Relaxed structures: VZn on amorphous SiO2

The learned potential PET-MAD made the oxide and the electrode by melting and quenching. DFT then relaxed the atoms toward forces of 0.1 eV/Å.

A periodic stack of oxide and electrode (O68Si34V42Zn42), relaxed in r2SCAN:
186
Lattice="10.5 0 0 0 10.5 0 0 0 26.2894" pbc="T T T"
O 4.503 2.712 0.061
Si 2.744 8.062 0.116
O 2.309 6.494 0.176
O 6.957 8.613 0.298
O 8.819 4.1 0.372
Si 5.506 9.348 0.533
O 9.352 9.836 0.46
Si 3.242 3.327 0.837
O 6.96 2.351 1.136
Si 8.306 8.846 1.179
O 2.229 8.98 1.347
Si 8.342 3.084 1.59
O 9.146 7.487 1.578
O 2.463 2.191 1.67
O 3.784 4.449 1.871
O 9.453 1.938 1.954
O 5.218 9.479 2.115
O 7.787 9.389 2.608
Si 1.989 9.596 2.844
O 0.467 10.235 2.776
O 7.997 3.909 2.959
Si 9.339 7.145 3.136
Si 10.155 1.113 3.201
Si 2.375 1.922 3.268
Si 6.314 9.657 3.285
O 2.869 0.367 3.396
Si 3.999 4.396 3.474
O 10.385 5.922 3.593
O 0.849 2.062 3.781
O 5.548 4.214 3.812
O 2.477 8.351 3.792
O 6.442 0.64 3.868
O 7.914 6.88 3.874
O 3.243 3.057 4.037
O 3.417 5.794 4.041
O 10.114 8.172 4.207
O 9.063 0.846 4.345
Si 7.048 3.9 4.296
O 5.888 8.658 4.445
Si 3.004 7.169 4.771
Si 7.574 1.023 4.995
Si 0.153 6.816 4.981
O 7.261 2.589 5.182
O 7.362 4.982 5.455
Si 7.887 6.475 5.457
O 1.616 6.834 5.642
O 4.129 7.581 5.84
O 9.455 6.424 6.045
Si 5.545 8.466 6.05
O 7.407 0.202 6.338
O 6.955 7.429 6.379
Zn 3.212 2.134 7.59
Zn 1.875 8.021 7.82
V 6.268 10.066 7.817
Zn 9.933 5.085 7.94
V 7.29 8.569 8.211
Zn 1.743 4.153 8.289
Zn 4.67 4.032 8.374
Zn 9.936 8.395 8.612
Zn 3.524 10.198 8.615
Zn 8.902 0.22 8.746
Zn 7.379 2.299 8.704
Zn 9.865 2.601 8.823
Zn 3.294 6.029 8.933
Zn 0.924 10.209 8.888
Zn 4.839 8.06 8.987
Zn 5.077 1.534 9.167
Zn 6.21 5.979 9.23
Zn 1.705 1.983 9.512
Zn 8.197 4.481 9.455
Zn 0.74 6.342 9.494
Zn 8.731 6.803 9.967
V 2.583 8.216 10.217
V 5.978 3.742 10.637
Zn 3.153 3.905 10.551
V 7.05 0.585 10.712
Zn 6.678 7.933 10.822
V 10.309 0.97 11.027
V 0.472 3.804 11.004
V 8.807 9.43 11.046
V 2.373 10.483 11.043
V 4.706 9.646 11.182
Zn 8.474 2.913 11.345
V 4.464 6.514 11.286
V 0.339 8.302 11.331
Zn 4.55 1.799 11.538
V 2.021 6.157 11.685
V 6.996 5.167 11.862
V 9.982 5.288 11.937
V 2.062 2.057 12.279
V 4.457 4.469 12.633
V 8.557 7.269 12.628
V 2.919 8.418 12.676
V 6.665 9.588 12.813
V 8.525 0.835 12.915
V 6.563 2.273 13.099
V 0.737 10.425 13.056
V 2 4.195 13.221
V 5.697 6.943 13.177
V 3.626 0.259 13.369
V 10.148 2.711 13.417
V 0.627 7.087 13.61
V 9.191 9.117 13.916
V 3.191 6.55 13.961
V 4.283 2.57 14.174
Zn 8.518 5.183 14.197
V 4.724 8.912 14.399
Zn 6.121 4.555 14.556
V 1.84 1.986 14.727
V 0.525 4.812 14.848
V 7.173 7.713 14.807
V 6.677 0.332 14.915
V 8.135 2.668 14.921
V 1.702 9.334 14.874
V 9.959 0.485 15.229
V 3.399 4.575 15.295
V 9.621 7.228 15.45
Zn 4.021 0.406 15.958
Zn 4.969 6.677 15.983
V 6.005 2.302 16.063
Zn 1.662 6.717 16.166
Zn 10.27 2.683 16.433
Zn 8.328 9.334 16.494
Zn 7.348 5.771 16.559
Zn 3.314 8.537 16.648
Zn 5.858 9.173 16.719
Zn 1.572 0.668 16.892
Zn 3.518 2.563 16.943
Zn 0.306 8.954 16.997
Zn 8.146 1.155 17.056
Zn 1.655 4.161 17.062
Zn 9.741 5.071 17.086
Zn 5.184 4.474 17.23
Zn 7.716 3.553 17.569
Zn 8.889 7.312 17.847
O 3.802 10.312 20.048
O 3.831 2.668 20.195
O 5.137 5.169 20.163
O 8.361 1.007 20.305
O 5.452 7.948 20.308
O 10.44 9.71 20.544
O 6.323 2.885 20.722
O 6.107 0.162 20.819
Si 3.436 1.227 20.837
Si 5.001 9.46 20.783
Si 4.914 3.698 20.872
O 1.828 1.176 20.981
Si 7.015 1.487 21.105
Si 5.39 6.5 21.114
Si 9.104 10.395 21.233
Si 0.877 0.056 21.626
O 8.038 9.38 21.933
O 6.708 6.114 22.047
O 4.109 6.536 22.124
O 10.048 0.702 22.336
O 4.191 1.223 22.305
O 4.491 9.182 22.302
O 4.402 4.004 22.399
O 7.576 1.725 22.618
O 1.671 9.653 22.69
Si 4.085 5.366 23.261
Si 4.6 10.469 23.283
Si 7.413 9.285 23.455
Si 6.769 6.297 23.706
O 6.175 10.354 23.747
O 6.719 7.897 23.81
O 8.915 3.572 24.025
O 2.674 5.403 24.043
Si 7.959 2.269 24.091
O 5.374 5.631 24.246
O 8.773 9.39 24.317
Si 1.929 9.862 24.278
O 3.428 0.017 24.418
O 8.036 5.822 24.619
O 6.544 2.509 24.846
O 0.663 0.136 24.943
O 2.003 8.449 25.018
O 8.789 1.302 25.085
O 0.165 5.326 25.149
Si 9.136 4.718 25.164
Si 9.58 10.425 25.26
Si 1.787 5.337 25.422
O 2.169 3.927 26.095
Si 5.922 1.969 26.246
O 4.339 8.393 26.219
O 5.63 0.37 26.274

A periodic stack of oxide and electrode (O68Si34V42Zn42), relaxed in r2SCAN:
186
Lattice="10.5 0 0 0 10.5 0 0 0 27.216" pbc="T T T"
O 4.566 1.088 0.166
O 3.567 4.718 0.713
O 6.201 9.639 0.912
O 0.417 8.553 1.124
Si 7.586 8.836 1.052
Si 1.442 7.315 1.301
Si 5.178 0.287 1.408
O 8.741 9.904 1.39
O 0.663 5.896 1.491
O 0.479 0.638 1.839
O 2.56 2.44 1.869
Si 10.215 9.723 2.013
O 3.913 9.961 2.013
Si 3.318 3.885 2.114
O 7.454 7.684 2.216
O 5.918 1.403 2.315
Si 1.154 1.935 2.54
O 0.22 3.292 2.533
O 2.366 7.812 2.557
Si 0.706 4.847 2.74
O 4.687 3.617 2.908
O 4.902 7.619 2.89
Si 3.664 8.678 2.968
O 2.304 4.731 3.075
Si 6.381 8.01 3.384
Si 5.544 2.385 3.555
O 10.032 9.249 3.562
O 6.505 9.652 3.68
O 10.289 5.608 3.79
O 1.429 1.364 4.043
O 6.811 3.02 4.319
O 3.598 9.332 4.449
O 4.617 1.45 4.518
O 6.657 7.694 4.975
Si 9.634 5.81 5.243
Si 9.774 9.047 5.151
Si 4.185 0.104 5.299
O 8.12 5.227 5.259
Si 6.784 9.334 5.282
O 9.81 7.448 5.532
Si 1.354 0.91 5.584
Si 7.513 3.713 5.65
O 8.327 9.645 5.674
O 0.435 10.024 5.843
O 8.886 2.861 5.972
O 2.853 0.54 6.147
O 5.548 10.043 6.083
O 0.041 4.876 6.23
O 0.793 2.158 6.429
Si 10.193 3.349 6.855
O 6.518 3.708 6.876
Zn 0.924 9.622 8.139
Zn 0.8 7.008 8.193
Zn 6.645 3.349 8.714
Zn 1.958 1.535 8.789
Zn 1.399 3.961 8.878
Zn 3.071 5.778 9.11
Zn 9.07 6.037 9.051
Zn 9.522 3.524 9.176
Zn 9.537 0.663 9.349
Zn 2.518 8.248 9.574
Zn 9.611 8.539 9.627
V 3.741 3.196 9.792
Zn 3.995 0.372 9.934
Zn 7.135 7.245 10.049
Zn 7.035 10.26 10.369
V 5.141 5.017 10.498
V 0.763 5.936 10.487
V 1.16 10.397 10.56
V 7.696 4.61 10.829
V 4.921 8.218 10.816
V 8.262 2.204 10.915
V 5.78 2.186 10.954
V 0.532 2.147 11.17
V 2.233 4.3 11.409
V 3.145 6.664 11.547
Zn 9.095 7.004 11.584
V 0.895 8.241 11.783
V 9.867 4.183 11.922
V 3.02 9.326 11.942
V 9.444 10.068 11.914
Zn 2.986 1.601 12.083
V 5.128 10.361 12.229
V 5.894 6.163 12.256
V 4.588 3.68 12.424
Zn 7.112 8.582 12.478
Zn 7.307 0.894 12.902
V 7.269 3.507 12.953
V 0.684 5.983 13.039
V 0.895 0.081 13.196
Zn 9.553 1.992 13.261
Zn 8.373 5.782 13.524
V 4.714 7.856 13.451
V 1.342 3.307 13.617
Zn 3.347 5.462 13.664
V 9.551 8.394 13.772
V 2.079 7.794 14.014
V 5.098 1.937 14.063
Zn 3.593 9.978 14.342
V 5.794 4.672 14.523
V 6.428 9.879 14.794
V 8.952 10.473 14.836
V 9.842 4.075 14.897
V 6.897 7.437 14.921
Zn 2.453 1.451 14.972
V 7.655 2.327 15.088
Zn 1.65 5.321 15.356
V 9.935 6.86 15.368
V 3.803 3.615 15.526
Zn 0.738 9.383 15.615
V 10.437 1.602 15.763
V 4.423 6.276 15.845
V 7.556 5.103 15.957
V 4.926 8.585 16.088
Zn 4.669 0.77 16.293
V 1.191 3.041 16.53
V 8.278 8.599 16.494
V 6.165 3 16.726
Zn 2.054 7.4 16.674
Zn 7.843 0.777 17.178
Zn 8.909 3.243 17.248
Zn 0.123 5.22 17.338
Zn 6.35 7.001 17.479
Zn 1.814 0.74 17.555
V 5.426 4.504 17.59
Zn 2.797 4.965 17.617
Zn 10.028 10.19 17.696
Zn 3.623 2.449 17.902
Zn 10.35 7.723 17.888
Zn 8.49 6.164 18.042
Zn 6.382 9.495 18.066
Zn 3.953 7.444 18.262
Zn 3.957 10.116 18.401
Zn 1.809 8.98 18.719
Zn 5.899 1.41 18.767
O 1.078 3.991 20.014
O 5.834 1.752 21.005
O 3.338 2.964 20.953
O 6.968 6.534 20.988
Si 1.732 2.943 21.132
O 1.211 1.41 21.183
Si 0.543 4.977 21.242
O 9.434 5.114 21.157
O 0.998 9.135 21.216
O 5.53 4.397 21.481
O 1.147 6.468 21.537
Si 4.812 2.976 21.559
Si 8.423 6.252 21.728
O 9.312 7.596 21.849
Si 0.42 7.83 22.035
Si 1.136 0.054 22.062
Si 6.187 5.692 22.194
O 1.185 3.926 22.347
Si 5.827 1.08 22.537
O 5.095 10.145 22.633
O 10.267 0.041 22.961
O 7.625 5.545 23.009
O 2.477 10.421 22.962
O 4.813 2.296 23.051
O 5.047 6.318 23.123
O 7.217 1.141 23.346
O 0.607 8.213 23.63
Si 3.832 9.889 23.66
O 3.741 8.331 24.073
Si 10.155 9.438 24.181
O 8.72 8.728 24.409
O 0.916 2.345 24.459
Si 4.778 7.15 24.495
O 6.191 7.842 24.904
O 4.164 0.237 24.976
Si 7.334 1.254 24.984
O 8.815 1.815 25.369
Si 7.451 8.709 25.419
Si 10.42 1.518 25.509
O 6.05 2.106 25.505
O 0.082 10.374 25.457
O 4.159 6.143 25.615
O 7.087 10.276 25.586
O 3.345 2.598 25.689
Si 1.79 3.033 25.708
Si 4.545 1.534 25.861
O 1.9 4.65 25.906
Si 3.006 5.612 26.665
O 0.729 2.258 26.762
O 7.888 8.113 26.854
O 2.353 7.008 27.203

A periodic stack of oxide and electrode (O68Si34V42Zn42), relaxed in r2SCAN:
186
Lattice="10.5 0 0 0 10.5 0 0 0 27.3839" pbc="T T T"
O 0.807 2.239 0.12
Si 3.112 5.389 0.072
Si 1.575 9.638 0.094
O 0.979 8.173 0.316
O 1.6 5.589 0.636
Si 0.412 6.692 0.56
Si 3.976 2.839 1.241
O 3.949 4.48 1.152
O 6.5 8.314 1.228
O 1.446 0.058 1.425
Si 1.22 1.666 1.59
O 10.015 6.78 1.882
O 5.199 2.135 2.019
O 2.613 2.376 1.997
O 7.072 0.197 2.316
Si 6.931 9.077 2.593
O 0.055 1.955 2.681
Si 6.272 1.442 3.009
O 8.376 8.489 3.132
Si 9.55 7.351 3.31
O 7.155 2.716 3.528
O 5.641 8.853 3.593
O 8.886 6.09 4.072
O 0.435 7.704 4.149
O 3.267 10.465 4.129
Si 10.44 2.322 4.26
O 5.68 0.748 4.361
O 0.039 3.942 4.415
Si 4.773 9.887 4.523
O 4.755 4.658 4.83
O 1.18 1.575 4.948
O 9.021 1.901 5
Si 7.684 2.88 5.054
Si 9.617 5.093 5.107
O 2.548 6.055 5.216
Si 2.644 0.994 5.263
O 3.7 2.221 5.375
Si 1.249 7.048 5.438
O 8.317 4.262 5.691
Si 4.766 3.323 5.795
Si 3.936 5.587 5.935
O 6.31 2.787 5.984
O 0.089 6.018 6.046
O 4.499 9.235 5.977
O 1.869 8.264 6.303
O 2.543 0.226 6.675
O 4.684 6.681 6.803
O 4.002 4.202 7.014
Si 3.133 9.202 6.982
Zn 8.103 3.259 8.024
Zn 7.579 6.325 8.06
Zn 7.73 0.538 8.311
Zn 8.543 8.653 8.41
Zn 10.457 2.223 8.636
V 4.821 6.534 8.722
Zn 0.66 8.949 8.746
Zn 1.335 4.302 8.853
Zn 2.032 6.68 8.917
Zn 6.084 9.003 8.992
V 3.997 4.817 9.07
V 9.917 6.458 9.142
Zn 5.879 2.03 9.199
Zn 3.27 8.884 9.396
Zn 6.584 4.436 9.651
V 9.327 4.846 9.719
V 9.691 0.175 9.936
Zn 3.198 2.487 10.005
Zn 4.438 0.285 10.419
V 8.372 2.406 10.416
Zn 7.277 6.691 10.451
V 1.545 0.293 10.742
Zn 7.072 0.18 10.838
V 0.833 2.725 10.927
Zn 3.286 6.92 10.992
Zn 1.101 5.491 11.063
Zn 8.691 8.543 11.132
V 0.882 8.442 11.293
Zn 5.263 5.623 11.416
V 5.34 2.91 11.541
V 5.571 8.447 11.574
V 9.719 0.424 12.033
Zn 9.46 6.248 11.987
V 9.518 3.516 12.078
V 2.976 4.18 12.332
V 3.406 9.22 12.399
V 3.121 1.474 12.52
V 7.303 4.275 12.507
V 5.438 0.315 12.82
V 7.51 1.926 12.86
V 1.722 7.097 13.097
V 7.15 7.114 13.119
V 7.565 9.652 13.227
V 0.993 2.162 13.262
V 4.292 7.146 13.382
V 1.39 9.949 13.367
V 0.74 4.678 13.523
V 9.832 8.289 13.566
Zn 5.103 4.873 13.783
V 5.121 2.466 13.958
V 9.566 0.238 14.281
Zn 8.822 5.569 14.518
V 5.587 8.793 14.519
Zn 9.354 2.914 14.632
V 2.899 3.151 14.717
V 3.914 0.179 14.803
V 2.731 5.779 14.781
V 6.838 0.724 15.044
V 2.528 8.519 15.032
V 6.876 3.485 15.22
V 1.674 0.987 15.299
V 8.192 8.252 15.275
Zn 6.283 6.234 15.483
Zn 0.354 6.722 15.575
V 1.031 3.997 15.838
Zn 0.231 9.275 16.059
V 4.272 4.535 16.302
V 4.258 7.793 16.334
V 5.207 2.257 16.455
Zn 10.18 1.67 16.814
Zn 5.624 10.116 16.921
Zn 8.484 10.165 16.871
Zn 9.149 4.016 17.016
Zn 8.686 6.409 17.087
Zn 2.367 6.223 17.217
Zn 2.623 9.987 17.221
Zn 2.592 2.394 17.256
Zn 7.639 1.944 17.354
Zn 6.725 7.935 17.451
Zn 6.696 4.56 17.607
Zn 4.838 6.184 18.266
Zn 4.242 0.922 18.559
Zn 4.603 3.525 18.629
Zn 4.298 8.739 18.668
O 8.12 1.414 20.202
O 10.494 2.661 20.426
O 0.16 10.48 20.682
Si 9.691 1.294 20.8
O 0.674 7.804 20.899
O 1.183 5.074 21.065
Si 0.413 3.716 21.573
Si 0.436 9.219 21.701
O 6.58 10.422 21.71
Si 7.508 1.261 21.76
Si 1.205 6.541 21.794
O 9.065 1.27 22.323
O 2.687 6.939 22.348
O 9.611 4.226 22.434
O 1.315 2.849 22.625
O 4.495 8.861 22.605
O 9.576 9.069 22.567
O 1.793 9.367 22.643
O 6.693 2.281 22.75
Si 5.851 9.667 22.969
O 0.2 6.477 23.075
Si 3.021 8.354 23.099
O 7.05 8.698 23.526
Si 9.976 5.175 23.712
Si 8.621 9.069 23.855
O 5.401 0.365 23.985
Si 5.992 1.88 24.181
Si 1.123 2.912 24.236
O 8.571 0.019 24.549
O 4.92 3.003 24.606
O 0.629 4.421 24.582
O 8.688 5.559 24.605
O 3.089 8.123 24.714
O 0.007 1.957 24.889
O 2.477 2.409 24.925
O 9.234 8.069 24.95
O 6.951 1.774 25.483
Si 3.715 3.087 25.681
Si 8.797 6.734 25.732
Si 7.929 0.572 25.923
O 3.271 4.598 26.043
O 5.324 8.452 26.095
Si 3.752 8.197 26.202
O 0.765 10.386 26.296
Si 0.057 1.341 26.373
O 7.448 7.069 26.537
O 9.96 6.265 26.726
O 7.333 9.822 26.721
O 9.042 1.202 26.893
Si 6.648 8.402 27.006
O 3.108 9.44 27.016
O 4.037 2.317 27.076
O 3.637 6.87 27.122

A periodic stack of oxide and electrode (O68Si34V42Zn42), relaxed in r2SCAN:
186
Lattice="10.5 0 0 0 10.5 0 0 0 26.5979" pbc="T T T"
Si 7.745 4.279 0.114
O 6.446 5.237 0.146
O 3.842 9.008 0.064
O 0.373 3.035 0.608
Si 4.955 5.642 0.623
O 9.065 5.002 0.704
O 8.502 9.137 0.833
O 2.937 2.416 0.961
O 7.52 2.964 1.033
O 1.092 5.499 1.24
Si 10.41 4.395 1.358
O 4.921 7.043 1.449
Si 3.867 8.274 1.532
O 4.409 4.49 1.599
O 2.39 7.718 1.872
O 5.306 2.009 1.953
Si 4.015 2.987 2.008
O 10.255 7.568 2.141
Si 9.394 8.93 2.162
Si 1.161 6.769 2.255
O 10.445 10.144 2.321
Si 6.791 2.474 2.389
O 4.27 9.321 2.689
O 10.184 4.144 2.95
O 7.663 1.315 3.125
O 1.287 1.624 3.302
O 8.376 9.009 3.422
O 3.438 3.049 3.512
O 6.584 3.683 3.486
Si 0.489 0.283 3.695
O 1.287 6.099 3.737
O 7.763 6.467 3.704
Si 0.427 4.806 4.246
Si 4.752 9.475 4.229
Si 7.506 7.988 4.299
Si 2.217 2.433 4.366
O 5.991 8.455 4.447
O 5.174 0.507 4.536
Si 8.314 1.264 4.635
O 1.374 9.775 4.575
O 9.769 0.662 4.679
O 1.359 3.694 4.965
O 8.359 2.807 5.141
Si 6.926 3.565 5.07
Si 8.322 6.011 5.195
O 9.784 5.362 5.259
O 3.65 9.197 5.375
O 2.677 1.358 5.481
O 7.377 0.507 5.731
O 7.172 5 5.781
O 8.157 7.545 5.775
Si 2.388 10.209 5.831
Si 5.827 1.029 5.94
O 5.814 2.68 5.86
O 5.207 0.507 7.323
Zn 7.668 4.637 8.143
Zn 2.073 10.32 8.179
Zn 4.617 9.11 8.256
Zn 10.26 4.716 8.528
Zn 4.468 6.049 8.453
Zn 10.149 2.207 8.58
Zn 7.549 2.131 8.713
Zn 2.371 2.423 8.788
Zn 8.957 10.274 8.835
V 5.12 3.425 8.892
Zn 1.886 6.531 9.019
Zn 0.398 8.695 9.05
V 4.774 1.248 9.168
V 8.807 6.913 9.218
Zn 6.389 7.733 9.668
V 3.142 4.559 10.199
V 6.154 5.091 10.186
V 6.611 10.387 10.327
V 0.72 0.633 10.394
V 10.242 6.501 10.438
V 3.89 7.627 10.374
V 3.58 10.024 10.398
Zn 8.633 4.152 10.587
V 0.766 3.366 10.652
V 9.038 1.356 10.803
V 6.65 2.344 11.047
V 8.867 8.92 11.001
Zn 2.796 1.933 11.171
Zn 1.29 8.742 11.34
V 4.693 3.359 11.742
V 7.79 6.647 11.7
V 1.85 6.325 11.838
V 4.533 5.959 11.858
Zn 5.893 8.602 12.127
V 4.915 0.611 12.157
Zn 10.085 4.835 12.444
V 7.623 0.225 12.609
V 6.794 4.562 12.617
Zn 2.234 0.093 12.737
V 2.333 4.197 12.678
V 0.684 2.183 12.807
Zn 3.553 8.46 12.836
V 10.145 10.337 12.837
Zn 8.613 2.773 12.947
V 10.114 7.542 12.938
V 8.104 8.321 13.518
V 6.16 2.109 13.587
Zn 3.366 2.132 13.867
Zn 6.044 6.617 13.99
Zn 3.182 6.252 14.117
Zn 4.688 4.277 14.273
Zn 0.797 5.748 14.348
V 1.335 8.652 14.381
V 8.601 5.797 14.451
Zn 10.069 3.454 14.845
V 6.287 10.16 14.755
V 0.95 0.958 14.948
V 3.684 10.286 14.9
V 8.303 1.244 15
V 7.177 3.973 15.116
V 9.368 9.512 15.136
V 2.22 3.939 15.502
V 4.28 8.093 15.552
V 5.664 1.812 15.783
Zn 7.163 7.896 15.845
V 9.92 7.388 15.864
Zn 2.036 6.866 16.244
V 4.766 6.38 16.323
V 1.765 9.598 16.412
Zn 2.988 1.658 16.567
V 10.174 5.284 16.668
Zn 4.415 3.873 16.889
Zn 7.572 5.783 17.037
Zn 0.615 2.753 17.096
Zn 8.544 3.014 17.053
Zn 7.336 10.491 17.143
Zn 9.934 0.526 17.221
Zn 4.733 10.286 17.208
Zn 2.039 4.946 17.825
Zn 8.702 8.512 17.881
Zn 5.984 8.186 17.954
Zn 3.344 8.21 18.056
Zn 0.552 7.234 18.207
Zn 0.898 9.642 18.838
O 5.218 4.107 19.461
O 7.782 3.386 20.439
O 2.906 2.442 20.502
O 0.12 3.483 20.59
Si 4.018 3.691 20.558
Si 6.38 4.203 20.691
O 2.719 4.749 20.716
Si 1.693 3.467 21.068
O 6.768 5.718 21.147
O 9.354 1.292 21.161
Si 9.175 2.911 21.18
O 0.291 9.48 21.173
O 8.882 7.305 21.314
O 5.208 3.603 21.725
Si 9.919 8.317 22.022
Si 10.039 0.19 22.1
Si 7.631 6.647 22.157
O 1.585 3.226 22.662
O 8.92 3.296 22.724
O 6.812 7.872 22.842
O 9.073 9.54 22.758
O 0.316 7.486 23.079
O 0.396 0.836 23.314
O 8.235 5.75 23.355
O 2.57 5.37 23.651
Si 8.934 4.399 23.902
Si 1.522 4.177 23.955
O 10.495 4.657 24.234
Si 6.474 8.697 24.196
O 5.127 9.671 24.163
O 3.451 7.726 24.291
Si 0.55 7.85 24.66
O 1.283 9.294 24.697
Si 0.642 0.262 24.835
Si 2.893 6.345 24.888
O 7.587 9.563 24.929
O 8.099 3.871 25.176
Si 4.428 8.614 25.209
O 2.107 3.557 25.311
O 5.818 7.714 25.343
O 9.622 7.985 25.393
O 1.428 6.771 25.463
O 9.756 0.148 25.649
O 1.616 1.135 25.735
Si 8.848 9.332 25.872
O 3.896 5.754 25.99
Si 1.749 2.538 26.504

A periodic stack of oxide and electrode (O68Si34V42Zn42), relaxed in r2SCAN:
186
Lattice="10.5 0 0 0 10.5 0 0 0 27.2378" pbc="T T T"
O 5.995 3.627 0.006
Si 1.017 5.262 0.247
O 1.665 0.99 0.469
Si 0.719 2.324 0.67
O 4.928 7.235 0.722
O 7.742 8.793 0.731
O 1.22 3.822 0.985
O 1.184 8.93 0.982
O 0.556 6.377 1.339
Si 5.907 4.292 1.466
O 4.42 4.903 1.691
O 7.162 5.384 1.651
O 10.175 2.03 1.891
Si 4.253 6.509 1.991
Si 1.28 7.673 2.01
O 2.791 7.145 2.259
Si 7.776 9.213 2.265
O 6.61 10.384 2.328
O 9.243 9.817 2.627
O 6.466 3.444 2.785
Si 7.603 4.642 3.069
O 9.122 4.11 3.157
Si 9.928 2.724 3.338
O 5.103 6.749 3.313
O 7.496 7.991 3.308
O 0.596 8.193 3.409
Si 5.83 0.118 3.702
Si 10.336 9.586 3.813
O 1.007 0.232 4.022
O 4.455 0.938 3.991
O 0.864 2.849 4.126
Si 6.442 7.031 4.152
O 9.065 1.779 4.329
O 7.285 5.628 4.301
O 5.454 9.144 4.255
O 6.894 0.689 4.776
Si 1.214 1.531 5.016
O 9.462 9.792 5.205
Si 4.004 0.791 5.581
Si 9.211 0.852 5.665
O 2.644 1.605 5.716
O 5.896 7.31 5.703
Si 5.282 8.813 5.867
O 3.883 9.709 6.053
O 0.156 1.376 6.29
Si 6.616 0.67 6.388
O 5.192 1.465 6.514
O 8.105 1.141 6.84
O 6.361 9.624 6.801
Zn 10.419 6.865 7.954
Zn 4.144 3.768 8.187
Zn 3.426 6.336 8.204
Zn 1.666 4.403 8.289
V 0.485 2.063 8.605
Zn 1.906 8.384 8.62
Zn 7.5 3.247 8.799
Zn 9.687 4.665 8.926
Zn 8.157 6.991 9.166
Zn 4.639 8.317 9.251
V 5.677 5.601 9.451
Zn 9.93 8.816 9.545
Zn 2.917 10.291 9.616
Zn 5.23 0.604 9.853
V 0.524 0.95 10.003
Zn 2.913 2.259 10.045
Zn 1.379 6.391 9.971
V 5.521 3.244 10.345
Zn 7.511 9.261 10.258
Zn 3.273 4.758 10.404
V 9.321 2.809 10.707
V 7.721 4.94 10.703
Zn 7.403 1.219 10.811
V 0.791 4.039 10.944
V 6.246 7.117 11.041
V 9.711 6.255 11.437
Zn 3.627 7.026 11.391
V 1.293 8.644 11.395
Zn 4.479 9.376 11.6
V 9.565 10.121 11.837
V 5.271 4.926 12.025
Zn 2.52 0.442 12.087
V 4.899 1.685 12.393
Zn 0.639 2.001 12.531
Zn 7.108 3.149 12.471
V 3.068 3.362 12.547
V 1.398 6.041 12.6
Zn 8.169 8.017 12.59
V 9.602 4.086 12.837
V 6.702 10.106 12.803
V 7.294 5.65 13.208
V 8.742 1.444 13.291
V 5.486 7.675 13.431
V 2.658 8.366 13.44
V 0.065 8.043 13.489
V 0.653 10.175 13.817
V 3.73 5.744 13.885
V 4.303 10.234 14.093
V 1.499 4.091 14.219
V 9.689 5.723 14.326
V 6.358 1.349 14.438
V 5.639 3.979 14.395
V 8.79 9.999 14.549
V 2.13 1.345 14.584
V 3.858 2.646 14.791
V 8.035 3.659 15.014
Zn 7.856 7.569 14.972
V 10.137 2.512 15.087
Zn 1.677 6.58 15.187
V 4.207 7.753 15.491
Zn 6.34 9.446 15.478
V 5.931 5.995 15.708
Zn 2.267 9.458 15.861
V 8.066 1.144 16.157
V 3.834 4.893 16.216
V 10.186 8.12 16.186
Zn 0.164 0.404 16.441
V 4.444 0.857 16.411
V 6.148 2.694 16.528
Zn 0.169 4.833 16.538
Zn 1.8 2.876 16.679
Zn 8.434 6.067 16.915
V 8.829 8.906 17.109
Zn 2.154 7.355 17.484
Zn 8.499 3.441 17.559
Zn 6.494 7.845 17.575
Zn 4.152 9.175 17.845
Zn 6.428 0.038 17.899
Zn 3.99 2.882 17.944
Zn 2.457 0.659 17.984
Zn 6.17 4.748 17.956
Zn 4.407 6.632 18.021
Zn 2.266 4.932 18.251
Zn 0.837 9.267 18.28
O 9.193 3.48 19.94
O 1.121 4.798 20.307
O 1.137 2.064 20.413
Si 0.239 3.404 20.594
O 2.352 7.286 21.447
O 2.321 10.161 21.425
Si 8.57 3.81 21.494
O 8.461 5.419 21.645
Si 1.776 5.731 21.573
Si 1.402 1.014 21.664
O 9.403 7.861 21.721
O 10.41 0.291 21.854
O 7.255 3.083 22.084
O 10.046 3.365 22.113
O 2.893 4.661 22.091
Si 2.203 8.736 22.258
Si 9.884 9.305 22.382
O 0.497 5.892 22.521
Si 9.46 6.405 22.476
O 2.167 2.063 22.747
O 4.691 2.845 22.947
Si 3.144 3.375 23.086
O 0.768 8.774 23.062
O 8.5 9.629 23.129
Si 6.261 2.562 23.297
O 3.229 8.906 23.498
O 6.61 0.981 23.557
O 9.029 6.241 24.027
Si 7.88 0.173 24.17
O 9.086 1.213 24.533
O 2.891 4.124 24.543
O 6.586 3.325 24.674
O 2.306 6.885 24.766
Si 2.761 8.46 24.993
Si 3.045 5.537 25.359
O 7.585 9.838 25.531
O 4.612 5.92 25.563
Si 9.15 5.989 25.622
O 1.711 9.478 25.736
O 6.552 7.544 25.939
O 4.084 8.494 25.908
Si 9.369 1.434 26.108
O 8.042 4.894 26.088
Si 7.197 3.516 26.156
O 0.027 5.362 26.207
O 9.061 7.514 26.192
O 0.033 2.494 26.439
Si 5.045 7.276 26.358
Si 7.775 8.474 26.408
O 8.015 2.179 26.641
O 9.967 0.026 26.754
O 2.495 5.482 26.878
Si 1.03 10.084 27.098
